Relaxed point defects in Hf3BN2 (Immm)

Each is one defect in a periodic cell, named by the atoms that it adds and removes. Nearby atoms may have rearranged, and its site needn't be the most stable one. Unless it was free, the lattice is the bulk crystal's, which may come from another functional.

One interstitial N atom (B12Hf36N25), relaxed in r2SCAN with the lattice free:
73
Lattice="0 -9.2493 0 -9.7576 4.6247 0 0 -4.6246 -9.9095" pbc="T T T"
N -8.136 -9.24 -8.279
N -4.87 -9.244 -8.279
N -1.623 -9.231 -8.263
N -8.133 -4.619 -8.279
N -4.867 -4.615 -8.279
Hf -1.623 -11.527 -8.239
Hf -8.113 -6.939 -8.248
Hf -4.863 -6.926 -8.242
Hf -8.14 -2.302 -8.242
Hf -4.89 -2.314 -8.248
N -1.623 -4.521 -8.143
Hf -1.623 -7.015 -7.991
Hf -3.271 -9.276 -6.604
Hf -6.503 -9.242 -6.637
N -9.746 -6.938 -6.594
N -6.485 -6.931 -6.613
Hf -9.732 -4.652 -6.604
Hf -6.5 -4.618 -6.637
Hf -3.248 -4.595 -6.618
N -6.518 -2.306 -6.613
N -3.257 -2.313 -6.594
Hf -9.755 0.029 -6.618
N -3.265 -6.946 -6.545
N -9.738 -2.321 -6.545
B -4.889 -9.243 -4.957
B -1.623 -9.245 -4.968
Hf -8.114 -6.933 -4.952
Hf -4.889 -6.933 -4.964
B -8.114 -4.619 -4.957
B -4.889 -4.619 -4.96
Hf -8.114 -2.309 -4.964
Hf -4.889 -2.309 -4.952
Hf -1.623 -2.303 -5.002
B -8.114 0.006 -4.96
Hf -1.623 -6.928 -4.915
B -1.623 -4.62 -4.949
N -3.265 -2.321 -3.371
N -9.738 2.303 -3.371
Hf -3.248 -9.22 -3.299
N -6.518 -6.931 -3.304
N -3.257 -6.938 -3.322
Hf -3.271 -4.652 -3.313
Hf -9.755 -4.595 -3.299
Hf -6.503 -4.618 -3.279
N -9.746 -2.313 -3.322
N -6.485 -2.306 -3.304
Hf -9.732 -0.027 -3.313
Hf -6.5 0.007 -3.279
Hf -1.623 -2.39 -1.926
N -1.623 -9.146 -1.774
Hf -4.89 -6.939 -1.669
Hf -1.623 -6.903 -1.677
N -1.623 -4.606 -1.653
Hf -8.113 -2.314 -1.669
Hf -4.863 -2.302 -1.674
Hf -8.14 2.323 -1.674
N -8.136 -4.615 -1.638
N -4.87 -4.619 -1.637
N -8.133 0.006 -1.637
N -4.867 0.01 -1.638
B -3.257 -6.936 -0.004
Hf -3.28 -4.657 -0.004
Hf -6.519 -4.619 -0.004
B -9.746 -2.311 -0.004
B -6.463 -2.307 -0.004
B -3.093 -2.298 -0.004
B -0.152 -2.298 -0.004
N -1.623 -1.704 -0.004
Hf -9.723 -0.033 -0.004
Hf -6.484 0.005 -0.004
Hf -3.176 0.013 -0.004
Hf -0.069 0.013 -0.004
B -6.54 2.318 -0.004
